Relaxed point defects in Zr (P63/mmc)

Each is one defect in a periodic cell, named by the atoms that it adds and removes. Nearby atoms may have rearranged, and its site needn't be the most stable one. Unless it was free, the lattice is the bulk crystal's, which may come from another functional.

I in place of one Zr atom (IZr47), relaxed in r2SCAN:
48
Lattice="0 0 10.3051 9.7365 5.6214 0 -9.7365 5.6214 0" pbc="T T T"
Zr -3.241 1.906 1.288
I 0 1.874 1.288
Zr 3.241 1.906 1.288
Zr -4.886 4.695 1.288
Zr -1.648 4.665 1.288
Zr 1.648 4.665 1.288
Zr 4.886 4.695 1.288
Zr -3.246 7.495 1.288
Zr 0 7.475 1.288
Zr 3.246 7.495 1.288
Zr -1.593 10.294 1.288
Zr 1.593 10.294 1.288
Zr -3.281 3.768 3.888
Zr 0 3.755 3.893
Zr 3.281 3.768 3.888
Zr -1.63 6.523 3.863
Zr 1.63 6.523 3.863
Zr -8.108 6.555 3.893
Zr -4.895 6.583 3.863
Zr 4.895 6.583 3.863
Zr 8.108 6.555 3.893
Zr 0 9.328 3.888
Zr -3.211 9.38 3.863
Zr 3.211 9.38 3.863
Zr -3.235 1.874 6.441
Zr 0 1.874 6.441
Zr 3.235 1.874 6.441
Zr -8.119 4.693 6.441
Zr -4.898 4.702 6.441
Zr -1.618 4.675 6.441
Zr 1.618 4.675 6.441
Zr 4.898 4.702 6.441
Zr 8.119 4.693 6.441
Zr -3.246 7.495 6.441
Zr 0 7.461 6.441
Zr 3.246 7.495 6.441
Zr -3.281 3.768 8.994
Zr 0 3.755 8.989
Zr 3.281 3.768 8.994
Zr -1.63 6.523 9.018
Zr 1.63 6.523 9.018
Zr -8.108 6.555 8.989
Zr -4.895 6.583 9.018
Zr 4.895 6.583 9.018
Zr 8.108 6.555 8.989
Zr 0 9.328 8.994
Zr -3.211 9.38 9.018
Zr 3.211 9.38 9.018
